Relaxed surfaces of MnRu2Al3 (P-3m1)

Miller indices refer to the conventional cell with roughly a = 4.2 Å, c = 5.1 Å. A slab's termination, or an adsorbate's site, needn't be the most stable one. Unless it was free, the lattice is the bulk crystal's, which may come from another functional.

A (11-20) slab (30 Al, 10 Mn and 20 Ru atoms), relaxed in r2SCAN:
60
Lattice="7.3102 0 0 0 10.4248 0 0 0 22.861" pbc="T T F"
Al 6.117 1.031 7.113
Al 1.193 4.182 7.113
Al 6.117 6.243 7.113
Al 1.193 9.394 7.113
Mn 3.655 0 7.176
Mn 3.655 5.212 7.176
Ru 1.257 1.599 7.286
Al 3.655 2.606 7.276
Ru 6.053 3.614 7.286
Ru 1.257 6.811 7.286
Al 3.655 7.819 7.276
Ru 6.053 8.826 7.286
Mn 0 0 9.26
Al 2.446 0.957 9.341
Ru 4.887 1.658 9.339
Al 0 2.606 9.299
Ru 2.423 3.554 9.339
Al 4.864 4.255 9.341
Mn 0 5.212 9.26
Al 2.446 6.17 9.341
Ru 4.887 6.871 9.339
Al 0 7.819 9.299
Ru 2.423 8.766 9.339
Al 4.864 9.468 9.341
Mn 3.655 0 11.431
Al 6.116 0.931 11.431
Ru 1.214 1.677 11.431
Al 3.655 2.606 11.431
Ru 6.096 3.535 11.431
Al 1.194 4.282 11.431
Mn 3.655 5.212 11.431
Al 6.116 6.143 11.431
Ru 1.214 6.89 11.431
Al 3.655 7.819 11.431
Ru 6.096 8.747 11.431
Al 1.194 9.494 11.431
Al 2.446 0.957 13.52
Ru 4.887 1.658 13.522
Ru 2.423 3.554 13.522
Al 4.864 4.255 13.52
Al 2.446 6.17 13.52
Ru 4.887 6.871 13.522
Ru 2.423 8.766 13.522
Al 4.864 9.468 13.52
Mn 0 0 13.601
Al 0 2.606 13.562
Mn 0 5.212 13.601
Al 0 7.819 13.562
Ru 1.257 1.599 15.575
Al 3.655 2.606 15.585
Ru 6.053 3.614 15.575
Ru 1.257 6.811 15.575
Al 3.655 7.819 15.585
Ru 6.053 8.826 15.575
Mn 3.655 0 15.686
Al 6.117 1.031 15.749
Al 1.193 4.182 15.749
Mn 3.655 5.212 15.686
Al 6.117 6.243 15.749
Al 1.193 9.394 15.749

A (01-12) slab (30 Al, 10 Mn and 20 Ru atoms), relaxed in r2SCAN:
60
Lattice="4.2205 0 0 0 17.9564 0 0 0 23.0606" pbc="T T F"
Al 0 1.548 7.207
Mn 2.11 6.012 7.228
Al 0 7.623 7.191
Al 0 10.526 7.207
Mn 2.11 14.99 7.228
Al 0 16.601 7.191
Ru 2.11 3.03 7.332
Al 0 4.34 7.35
Ru 2.11 12.008 7.332
Al 0 13.318 7.35
Ru 2.11 8.949 7.419
Ru 2.11 17.927 7.419
Ru 0 6.024 9.3
Ru 0 15.002 9.3
Mn 0 0.022 9.395
Al 2.11 1.552 9.362
Al 2.11 4.483 9.387
Mn 0 9 9.395
Al 2.11 10.531 9.362
Al 2.11 13.461 9.387
Ru 0 2.934 9.516
Al 2.11 7.44 9.473
Ru 0 11.912 9.516
Al 2.11 16.418 9.473
Al 0 4.543 11.434
Al 0 13.522 11.434
Ru 2.11 0.017 11.494
Mn 2.11 2.976 11.53
Al 0 7.465 11.53
Ru 2.11 8.995 11.494
Mn 2.11 11.954 11.53
Al 0 16.443 11.53
Al 0 1.409 11.627
Ru 2.11 5.935 11.567
Al 0 10.387 11.627
Ru 2.11 14.913 11.567
Ru 0 3.018 13.544
Ru 0 11.996 13.544
Al 2.11 7.491 13.588
Al 2.11 16.469 13.588
Al 2.11 1.469 13.673
Al 2.11 4.4 13.699
Mn 0 5.93 13.666
Al 2.11 10.448 13.673
Al 2.11 13.378 13.699
Mn 0 14.908 13.666
Ru 0 8.906 13.76
Ru 0 17.885 13.76
Ru 2.11 5.981 15.641
Ru 2.11 14.959 15.641
Al 0 1.612 15.711
Ru 2.11 2.922 15.729
Al 0 10.59 15.711
Ru 2.11 11.9 15.729
Mn 2.11 8.919 15.833
Mn 2.11 17.897 15.833
Al 0 4.404 15.853
Al 0 7.307 15.869
Al 0 13.382 15.853
Al 0 16.285 15.869

A (0001) slab (12 Al, 4 Mn and 8 Ru atoms, net moment 1.3 μB), relaxed in r2SCAN:
24
Lattice="4.2205 0 0 0 7.3102 0 0 0 24.8448" pbc="T T F"
Mn 0 0.024 7.35
Al 0 2.548 8.182
Al 2.11 5.924 8.179
Ru 2.11 1.11 8.826
Ru 0 4.936 8.974
Al 2.11 3.598 9.616
Al 0 0.016 9.926
Ru 0 2.449 10.773
Ru 2.11 6.07 10.807
Al 2.11 1.192 11.418
Al 0 4.893 11.478
Mn 2.11 3.628 12.328
Mn 0 0.027 12.517
Al 0 2.463 13.427
Al 2.11 6.072 13.366
Ru 0 4.896 14.038
Ru 2.11 1.206 14.072
Al 2.11 3.639 14.919
Al 0 0.057 15.229
Ru 2.11 6.029 15.871
Ru 0 2.545 16.019
Al 2.11 1.107 16.663
Al 0 5.041 16.665
Mn 2.11 3.631 17.495

A (01-11) slab (48 Al, 16 Mn and 32 Ru atoms), relaxed in r2SCAN:
96
Lattice="8.441 0 0 0 12.7325 0 0 0 26.3905" pbc="T T F"
Mn 8.437 4.408 7.395
Mn 6.335 10.775 7.395
Al 2.319 5.671 7.699
Al 4.012 12.037 7.699
Al 6.137 5.713 7.755
Al 0.193 12.079 7.755
Ru 6.273 0.577 8.295
Ru 0.057 6.943 8.295
Ru 2.142 0.777 8.407
Ru 4.189 7.143 8.406
Al 4.284 2.295 8.562
Al 2.047 8.661 8.562
Al 8.369 2.087 8.682
Al 6.403 8.454 8.682
Ru 2.021 3.577 9.111
Ru 4.31 9.943 9.111
Ru 6.408 3.617 9.163
Ru 8.364 9.983 9.162
Al 4.2 4.834 9.589
Al 2.131 11.2 9.589
Al 0.008 4.933 9.891
Al 6.323 11.299 9.891
Mn 4.179 0.064 10.145
Mn 2.152 6.431 10.145
Mn 0.058 -0.001 10.234
Mn 6.273 6.365 10.234
Al 6.337 1.459 10.624
Al 8.435 7.826 10.624
Al 2.108 1.525 10.735
Al 4.223 7.891 10.735
Ru 4.237 2.774 11.201
Ru 2.094 9.14 11.201
Ru 8.43 2.754 11.293
Ru 6.342 9.121 11.293
Al 2.116 4.248 11.624
Al 4.215 10.614 11.624
Al 6.337 4.232 11.704
Al 8.435 10.598 11.704
Ru 4.232 5.692 12.123
Ru 2.098 12.058 12.123
Ru 8.436 5.723 12.228
Ru 6.336 12.089 12.228
Al 4.191 0.619 12.71
Al 2.14 6.985 12.71
Al 0.022 0.611 12.788
Al 6.309 6.977 12.788
Mn 2.106 2.143 13.234
Mn 6.327 2.054 13.157
Mn 0.004 8.421 13.157
Mn 4.225 8.509 13.234
Al 4.243 3.586 13.603
Al 2.088 9.952 13.603
Al 8.411 3.579 13.681
Al 6.36 9.945 13.681
Ru 2.116 4.84 14.163
Ru 4.215 11.206 14.163
Ru 6.319 4.871 14.268
Ru 0.012 11.237 14.267
Al 4.214 6.331 14.687
Al 2.117 12.697 14.687
Al 8.435 6.315 14.767
Al 6.337 12.681 14.767
Ru 4.209 1.443 15.098
Ru 2.121 7.809 15.098
Ru 0.016 1.423 15.19
Ru 6.315 7.789 15.19
Al 6.328 2.672 15.655
Al 0.002 9.039 15.656
Al 2.117 2.738 15.767
Al 4.214 9.104 15.767
Mn 8.399 4.133 16.246
Mn 4.278 4.198 16.156
Mn 6.373 10.499 16.246
Mn 2.053 10.564 16.156
Al 2.103 5.63 16.5
Al 4.228 11.997 16.5
Al 6.351 5.729 16.801
Al 8.42 12.095 16.801
Ru 2.187 0.58 17.228
Ru 4.144 6.946 17.228
Ru 6.242 0.62 17.28
Ru 0.089 6.987 17.28
Al 4.148 2.11 17.708
Al 2.183 8.476 17.708
Al 0.064 1.902 17.829
Al 6.267 8.269 17.829
Ru 6.363 3.42 17.984
Ru 8.409 9.786 17.984
Ru 2.053 3.62 18.096
Ru 4.278 9.987 18.096
Al 4.414 4.85 18.635
Al 1.917 11.217 18.635
Al 8.232 4.893 18.692
Al 6.539 11.259 18.692
Mn 2.114 6.155 18.995
Mn 4.216 12.521 18.995
